Relaxed structures: Ge3O4

The outermost plane of O on both faces of a (010) film of Ge3O4 was replaced by S or Se. The film has 21 atoms in its cell. They relaxed, at the in-plane lattice that an earlier step gave it.

A (010) film of Ge3O4, about 12 Å thick, relaxed in PBEsol:
21
Lattice="2.9187 0 0 0 7.3877 0 0 0 24.2083" pbc="T T F"
O 0 2.515 6.547
Ge 1.459 1.363 7.106
O 1.459 4.832 7.207
Ge 0 3.927 7.81
O 1.459 2.671 8.652
Ge 1.459 6.221 9.306
O 0 4.9 9.45
O 0 1.215 10.633
Ge 1.459 2.546 10.695
O 1.459 6.399 11.326
Ge 0 0 12.104
O 1.459 0.989 12.882
Ge 1.459 4.841 13.513
O 0 6.173 13.575
O 0 2.487 14.758
Ge 1.459 1.166 14.902
O 1.459 4.717 15.557
Ge 0 3.461 16.398
O 1.459 2.556 17.001
Ge 1.459 6.025 17.102
O 0 4.872 17.661

A (010) film of Ge3O4, about 12 Å thick, with S for the outermost O, relaxed in PBEsol:
21
Lattice="2.9187 0 0 0 7.3877 0 0 0 24.1136" pbc="T T F"
S 0 2.495 5.874
Ge 1.459 1.166 7.098
O 1.459 4.907 7.229
Ge 0 3.91 7.739
O 1.459 2.636 8.511
Ge 1.459 6.132 9.281
O 0 4.801 9.428
O 0 1.169 10.536
Ge 1.459 2.494 10.631
O 1.459 6.353 11.342
Ge 0 0 12.057
O 1.459 1.035 12.772
Ge 1.459 4.893 13.483
O 0 6.219 13.578
O 0 2.587 14.685
Ge 1.459 1.256 14.833
O 1.459 4.752 15.603
Ge 0 3.478 16.375
O 1.459 2.481 16.884
Ge 1.459 6.221 17.015
S 0 4.893 18.24

A (010) film of Ge3O4, about 12 Å thick, with Se for the outermost O, relaxed in PBEsol:
21
Lattice="2.9187 0 0 0 7.3877 0 0 0 24.1136" pbc="T T F"
Se 0 2.653 5.626
O 1.459 4.965 7.339
Ge 1.459 0.907 7.46
Ge 0 3.883 7.704
O 1.459 2.592 8.532
Ge 1.459 6.076 9.268
O 0 4.781 9.45
O 0 1.197 10.562
Ge 1.459 2.519 10.665
O 1.459 6.364 11.326
Ge 0 0 12.057
O 1.459 1.023 12.788
Ge 1.459 4.869 13.449
O 0 6.191 13.552
O 0 2.607 14.663
Ge 1.459 1.312 14.846
O 1.459 4.795 15.581
Ge 0 3.505 16.41
Ge 1.459 6.481 16.653
O 1.459 2.423 16.775
Se 0 4.734 18.487
